Computed properties of Ti4AlGaO2 (P-3m1)

This crystal was built from Ti2AlO (P63/mmc; itself a constructed crystal) by making a 2 + 2 superlattice of Al and Ga (0001) planes (on the ordered crystal's own axes).

r2SCAN: meta-GGA DFT (our DFT code), gave the structure
HSE06: hybrid DFT (our DFT code), relaxed for itself
SevenNet-0: machine-learned potential, relaxed for itself
BEEF-vdW: plane-wave DFT (VASP), relaxed for itself

Computing times, on virtual CPUs of a shared AMD EPYC server
Method | k-points | One run
r2SCAN (our DFT code) | 13×13×1 | 48 s on 1 CPU
BEEF-vdW (VASP) | 13×13×1 | not given
r2SCAN+D3(BJ) (our DFT code) | 13×13×1 | 25 s on 1 CPU
HSE06 (our DFT code) | 12×12×1 | 58 s on 6 CPUs
SevenNet-0 | n/a | under 1 s on 1 CPU
PBEsol+DMFT (w2dynamics) | 14×14×1 | not given
One run is the wall time to compute the 16-atom cell from scratch, at fixed geometry with those k-points, plus any analysis of its bands, orbitals and charges, which differs between methods. DMFT's k-points and times are for primitive cells, which can have fewer atoms, and one run covers its bands and all the iterations of its loop.

HSE06 tends to make a metal's bands too wide and its moments too large, so a GGA is often nearer to measurement. BEEF-vdW is a GGA with nonlocal correlation for dispersion forces, fitted with surface chemistry in mind. The density of states is a broadened average over interpolated bands, and can be 20% or more from the value at the Fermi level itself.

The crystal is trigonal (P-3m1). Its primitive cell in extended XYZ format, in Å:
16
Lattice="2.8992 0 0 -1.4496 2.5108 0 0 0 28.0221" pbc="T T T"
O 0 0 0.047
O 0 0 13.964
O 0 0 7.006
O 0 0 21.017
Ga 0 1.674 3.526
Ga 1.45 0.837 10.485
Al 0 1.674 17.49
Al 1.45 0.837 24.543
Ti 0 1.674 8.324
Ti 0 1.674 22.338
Ti 1.45 0.837 5.687
Ti 1.45 0.837 19.695
Ti 1.45 0.837 1.365
Ti 1.45 0.837 15.285
Ti 0 1.674 12.646
Ti 0 1.674 26.748

Method | Formation energy (eV/atom) | Volume per atom (Å³) | Bulk modulus (GPa) | Density of states within 0.4 eV of E_F (states/eV per atom)
r2SCAN | −1.606 | 12.75 | n/a | 0.59
HSE06 | −1.517 | 12.61 | n/a | 0.48
SevenNet-0 | −1.402 | 13.06 | 135 | n/a
BEEF-vdW | −1.465 | 13.06 | n/a | 0.64

It has no band gap in r2SCAN, and the states at the Fermi level are mainly Ti d. It has none in HSE06 either. Dynamical mean-field theory (PBEsol+DMFT in w2dynamics; U = 4.6 eV and J = 0.57 eV on Ti d; a static U of 8 eV on O p) describes the paramagnet at 600 K. Such results depend on U and J, and some true Mott insulators stay metals. The paramagnet is a Fermi liquid. It has a mass enhancement of 1.3 and no large unscreened d moment.

At 0 K, SevenNet-0 finds no imaginary vibration in a supercell of 64 atoms.